Relaxed structures: Ca2Cd2SbAsI2

Shear strain was applied to Ca2Cd2SbAsI2 between [001] and [100]. The strain is the decrease of the right angle between them, in hundredths of a radian. Indices refer to the conventional cell of the ordered crystal (Fmm2). Only the atoms relaxed in the strained cells.

Ca2Cd2SbAsI2 (Fmm2), +1.2% shear strain between [001] and [100], relaxed in PBE (GPAW):
{"group": "Cm", "cell": {"a": 9.61, "b": 10.354, "c": 8.273, "beta": 124.82}, "sites": [["As", "2a", 0.3989, 0, 0.299], ["Ca", "4b", 0.0103, 0.2636, 0.5175], ["Cd", "2a", 0.0589, 0.5, 0.1344], ["Cd", "2a", 0.0778, 0, 0.1379], ["I", "4b", 0.4033, 0.2494, 0.808], ["Sb", "2a", 0.4011, 0.5, 0.3054]]}

Ca2Cd2SbAsI2 (Fmm2), +2.4% shear strain between [001] and [100], relaxed in PBE (GPAW):
{"group": "Cm", "cell": {"a": 9.611, "b": 10.354, "c": 8.226, "beta": 124.36}, "sites": [["As", "2a", 0.3987, 0, 0.2992], ["Ca", "4b", 0.0119, 0.2635, 0.5174], ["Cd", "2a", 0.0571, 0.5, 0.1306], ["Cd", "2a", 0.0797, 0, 0.1416], ["I", "4b", 0.4028, 0.248, 0.8081], ["Sb", "2a", 0.3987, 0.5, 0.3054]]}

Ca2Cd2SbAsI2 (Fmm2), +3.6% shear strain between [001] and [100], relaxed in PBE (GPAW):
{"group": "Cm", "cell": {"a": 9.611, "b": 10.354, "c": 8.179, "beta": 123.89}, "sites": [["As", "2a", 0.3985, 0, 0.2994], ["Ca", "4b", 0.0134, 0.2634, 0.5172], ["Cd", "2a", 0.0562, 0.5, 0.1282], ["Cd", "2a", 0.0814, 0, 0.1447], ["I", "4b", 0.4021, 0.2472, 0.8078], ["Sb", "2a", 0.3968, 0.5, 0.3055]]}
